Relaxed structures: Ca2Cu4Si3P

In Ca2Cu4Si3P, one P atom in 4 was replaced by C, As or Se. All runs used one cell of 40 atoms, in which the atoms and the lattice relaxed.

Ca2Cu4Si3P (P4mm), relaxed in r2SCAN:
{"group": "P4mm", "cell": {"a": 4.002, "c": 9.886}, "sites": [["Ca", "1a", 0, 0, 0.5028], ["Ca", "1b", 0.5, 0.5, 0.9997], ["Cu", "2c", 0, 0.5, 0.2505], ["Cu", "2c", 0, 0.5, 0.7539], ["P", "1a", 0, 0, 0.8892], ["Si", "1a", 0, 0, 0.1223], ["Si", "1b", 0.5, 0.5, 0.3827], ["Si", "1b", 0.5, 0.5, 0.6215]]}

Ca2Cu4Si3P (P4mm), relaxed in PBEsol:
{"group": "P4mm", "cell": {"a": 3.969, "c": 9.835}, "sites": [["Ca", "1a", 0, 0, 0.9996], ["Ca", "1b", 0.5, 0.5, 0.503], ["Cu", "2c", 0, 0.5, 0.2503], ["Cu", "2c", 0, 0.5, 0.755], ["P", "1b", 0.5, 0.5, 0.8878], ["Si", "1a", 0, 0, 0.3824], ["Si", "1a", 0, 0, 0.6216], ["Si", "1b", 0.5, 0.5, 0.1218]]}

Ca2Cu4Si3P (P4mm), relaxed in HSE06:
{"group": "P4mm", "cell": {"a": 4.025, "c": 9.948}, "sites": [["Ca", "1a", 0, 0, 0.9991], ["Ca", "1b", 0.5, 0.5, 0.5027], ["Cu", "2c", 0, 0.5, 0.2504], ["Cu", "2c", 0, 0.5, 0.7544], ["P", "1b", 0.5, 0.5, 0.8909], ["Si", "1a", 0, 0, 0.3843], ["Si", "1a", 0, 0, 0.6198], ["Si", "1b", 0.5, 0.5, 0.1205]]}

C substituting for P in Ca2Cu4Si3P (P4mm), 1 in 4, relaxed in r2SCAN:
{"group": "I4mm", "cell": {"a": 7.984, "c": 19.52}, "sites": [["C", "2a", 0, 0, 0.3005], ["Ca", "2a", 0, 0, 0.5009], ["Ca", "2a", 0, 0, 0.9964], ["Ca", "4b", 0, 0.5, 0.4975], ["Ca", "8c", 0.2494, 0.2494, 0.2517], ["Cu", "8d", 0, 0.2251, 0.3681], ["Cu", "8d", 0, 0.242, 0.1273], ["Cu", "8d", 0, 0.2483, 0.8728], ["Cu", "8d", 0, 0.2507, 0.6249], ["P", "2a", 0, 0, 0.8055], ["P", "4b", 0, 0.5, 0.3068], ["Si", "2a", 0, 0, 0.2027], ["Si", "2a", 0, 0, 0.6887], ["Si", "4b", 0, 0.5, 0.1891], ["Si", "8c", 0.2475, 0.2475, 0.4376], ["Si", "8c", 0.2491, 0.2491, 0.0589]]}

C substituting for P in Ca2Cu4Si3P (P4mm), 1 in 4, relaxed in PBEsol:
{"group": "I4mm", "cell": {"a": 7.917, "c": 19.414}, "sites": [["C", "2a", 0, 0, 0.3021], ["Ca", "2a", 0, 0, 0.5005], ["Ca", "2a", 0, 0, 0.9962], ["Ca", "4b", 0, 0.5, 0.4974], ["Ca", "8c", 0.25, 0.25, 0.2515], ["Cu", "8d", 0, 0.2262, 0.3669], ["Cu", "8d", 0, 0.2415, 0.1277], ["Cu", "8d", 0, 0.2486, 0.8724], ["Cu", "8d", 0, 0.2508, 0.6249], ["P", "2a", 0, 0, 0.8061], ["P", "4b", 0, 0.5, 0.3078], ["Si", "2a", 0, 0, 0.2034], ["Si", "2a", 0, 0, 0.6887], ["Si", "4b", 0, 0.5, 0.1894], ["Si", "8c", 0.2472, 0.2472, 0.4376], ["Si", "8c", 0.2488, 0.2488, 0.059]]}

C substituting for P in Ca2Cu4Si3P (P4mm), 1 in 4, relaxed in HSE06:
{"group": "I4mm", "cell": {"a": 8.027, "c": 19.643}, "sites": [["C", "2a", 0, 0, 0.2997], ["Ca", "2a", 0, 0, 0.5009], ["Ca", "2a", 0, 0, 0.9962], ["Ca", "4b", 0, 0.5, 0.4975], ["Ca", "8c", 0.2497, 0.2497, 0.2519], ["Cu", "8d", 0, 0.2257, 0.3677], ["Cu", "8d", 0, 0.2422, 0.1271], ["Cu", "8d", 0, 0.2489, 0.8726], ["Cu", "8d", 0, 0.2507, 0.625], ["P", "2a", 0, 0, 0.8049], ["P", "4b", 0, 0.5, 0.306], ["Si", "2a", 0, 0, 0.2042], ["Si", "2a", 0, 0, 0.6895], ["Si", "4b", 0, 0.5, 0.19], ["Si", "8c", 0.2475, 0.2475, 0.4386], ["Si", "8c", 0.2492, 0.2492, 0.058]]}

As substituting for P in Ca2Cu4Si3P (P4mm), 1 in 4, relaxed in r2SCAN:
{"group": "I4mm", "cell": {"a": 8.024, "c": 19.841}, "sites": [["As", "2a", 0, 0, 0.3068], ["Ca", "2a", 0, 0, 0.4974], ["Ca", "2a", 0, 0, 0.9996], ["Ca", "4b", 0, 0.5, 0.4994], ["Ca", "8c", 0.2493, 0.2493, 0.7497], ["Cu", "8d", 0, 0.2495, 0.6246], ["Cu", "8d", 0, 0.2502, 0.8731], ["Cu", "8d", 0, 0.2519, 0.1241], ["Cu", "8d", 0, 0.2627, 0.3751], ["P", "2a", 0, 0, 0.8053], ["P", "4b", 0, 0.5, 0.3045], ["Si", "2a", 0, 0, 0.1855], ["Si", "2a", 0, 0, 0.6887], ["Si", "4b", 0, 0.5, 0.1885], ["Si", "8c", 0.2495, 0.2495, 0.9395], ["Si", "8c", 0.2498, 0.2498, 0.5586]]}

As substituting for P in Ca2Cu4Si3P (P4mm), 1 in 4, relaxed in PBEsol:
{"group": "I4mm", "cell": {"a": 7.958, "c": 19.736}, "sites": [["As", "2a", 0, 0, 0.3075], ["Ca", "2a", 0, 0, 0.4974], ["Ca", "2a", 0, 0, 0.9994], ["Ca", "4b", 0, 0.5, 0.4992], ["Ca", "8c", 0.2493, 0.2493, 0.7497], ["Cu", "8d", 0, 0.2496, 0.6247], ["Cu", "8d", 0, 0.2502, 0.8724], ["Cu", "8d", 0, 0.252, 0.1242], ["Cu", "8d", 0, 0.262, 0.3747], ["P", "2a", 0, 0, 0.806], ["P", "4b", 0, 0.5, 0.3052], ["Si", "2a", 0, 0, 0.1856], ["Si", "2a", 0, 0, 0.689], ["Si", "4b", 0, 0.5, 0.1887], ["Si", "8c", 0.2493, 0.2493, 0.9394], ["Si", "8c", 0.2498, 0.2498, 0.5587]]}

As substituting for P in Ca2Cu4Si3P (P4mm), 1 in 4, relaxed in HSE06:
{"group": "I4mm", "cell": {"a": 8.071, "c": 19.954}, "sites": [["As", "2a", 0, 0, 0.3061], ["Ca", "2a", 0, 0, 0.4975], ["Ca", "2a", 0, 0, 0.9997], ["Ca", "4b", 0, 0.5, 0.4993], ["Ca", "8c", 0.2493, 0.2493, 0.7499], ["Cu", "8d", 0, 0.2495, 0.6246], ["Cu", "8d", 0, 0.2499, 0.8728], ["Cu", "8d", 0, 0.2519, 0.1241], ["Cu", "8d", 0, 0.2614, 0.3747], ["P", "2a", 0, 0, 0.8044], ["P", "4b", 0, 0.5, 0.3038], ["Si", "2a", 0, 0, 0.1864], ["Si", "2a", 0, 0, 0.6896], ["Si", "4b", 0, 0.5, 0.1894], ["Si", "8c", 0.2494, 0.2494, 0.9404], ["Si", "8c", 0.2498, 0.2498, 0.5578]]}

Se substituting for P in Ca2Cu4Si3P (P4mm), 1 in 4, relaxed in r2SCAN:
{"group": "I4mm", "cell": {"a": 8.036, "c": 19.921}, "sites": [["Ca", "2a", 0, 0, 0.497], ["Ca", "2a", 0, 0, 0.9995], ["Ca", "4b", 0, 0.5, 0.0012], ["Ca", "8c", 0.2494, 0.2494, 0.7492], ["Cu", "8d", 0, 0.2487, 0.6244], ["Cu", "8d", 0, 0.249, 0.873], ["Cu", "8d", 0, 0.2538, 0.1235], ["Cu", "8d", 0, 0.2784, 0.3789], ["P", "2a", 0, 0, 0.8048], ["P", "4b", 0, 0.5, 0.3028], ["Se", "2a", 0, 0, 0.3036], ["Si", "2a", 0, 0, 0.1805], ["Si", "2a", 0, 0, 0.6887], ["Si", "4b", 0, 0.5, 0.1877], ["Si", "8c", 0.2489, 0.2489, 0.9397], ["Si", "8c", 0.2496, 0.2496, 0.5584]]}

Se substituting for P in Ca2Cu4Si3P (P4mm), 1 in 4, relaxed in PBEsol:
{"group": "I4mm", "cell": {"a": 7.967, "c": 19.795}, "sites": [["Ca", "2a", 0, 0, 0.4975], ["Ca", "2a", 0, 0, 0.9992], ["Ca", "4b", 0, 0.5, 0.0005], ["Ca", "8c", 0.2491, 0.2491, 0.7492], ["Cu", "8d", 0, 0.2491, 0.6247], ["Cu", "8d", 0, 0.2496, 0.8723], ["Cu", "8d", 0, 0.254, 0.1236], ["Cu", "8d", 0, 0.2725, 0.3777], ["P", "2a", 0, 0, 0.8056], ["P", "4b", 0, 0.5, 0.3039], ["Se", "2a", 0, 0, 0.3052], ["Si", "2a", 0, 0, 0.1812], ["Si", "2a", 0, 0, 0.6889], ["Si", "4b", 0, 0.5, 0.1883], ["Si", "8c", 0.2486, 0.2486, 0.9397], ["Si", "8c", 0.2495, 0.2495, 0.5587]]}

Se substituting for P in Ca2Cu4Si3P (P4mm), 1 in 4, relaxed in HSE06:
{"group": "I4mm", "cell": {"a": 8.076, "c": 20.052}, "sites": [["Ca", "2a", 0, 0, 0.4974], ["Ca", "2a", 0, 0, 0.9996], ["Ca", "4b", 0, 0.5, 0.001], ["Ca", "8c", 0.249, 0.249, 0.7494], ["Cu", "8d", 0, 0.2485, 0.8728], ["Cu", "8d", 0, 0.2489, 0.6244], ["Cu", "8d", 0, 0.2538, 0.1237], ["Cu", "8d", 0, 0.2747, 0.3782], ["P", "2a", 0, 0, 0.8039], ["P", "4b", 0, 0.5, 0.3023], ["Se", "2a", 0, 0, 0.3029], ["Si", "2a", 0, 0, 0.1816], ["Si", "2a", 0, 0, 0.6896], ["Si", "4b", 0, 0.5, 0.1888], ["Si", "8c", 0.2488, 0.2488, 0.9407], ["Si", "8c", 0.2497, 0.2497, 0.5576]]}
